Relaxed crystal structures

Lu2FeCo5B2 (P4/mbm), relaxed in r2SCAN:
{"group": "P4/mbm", "cell": {"a": 8.866, "c": 2.979}, "sites": [["Fe", "2a", 0, 0, 0], ["Lu", "4g", 0.3223, 0.8223, 0], ["B", "4g", 0.1194, 0.6194, 0], ["Co", "2c", 0, 0.5, 0.5], ["Co", "8j", 0.2202, 0.0661, 0.5]]}
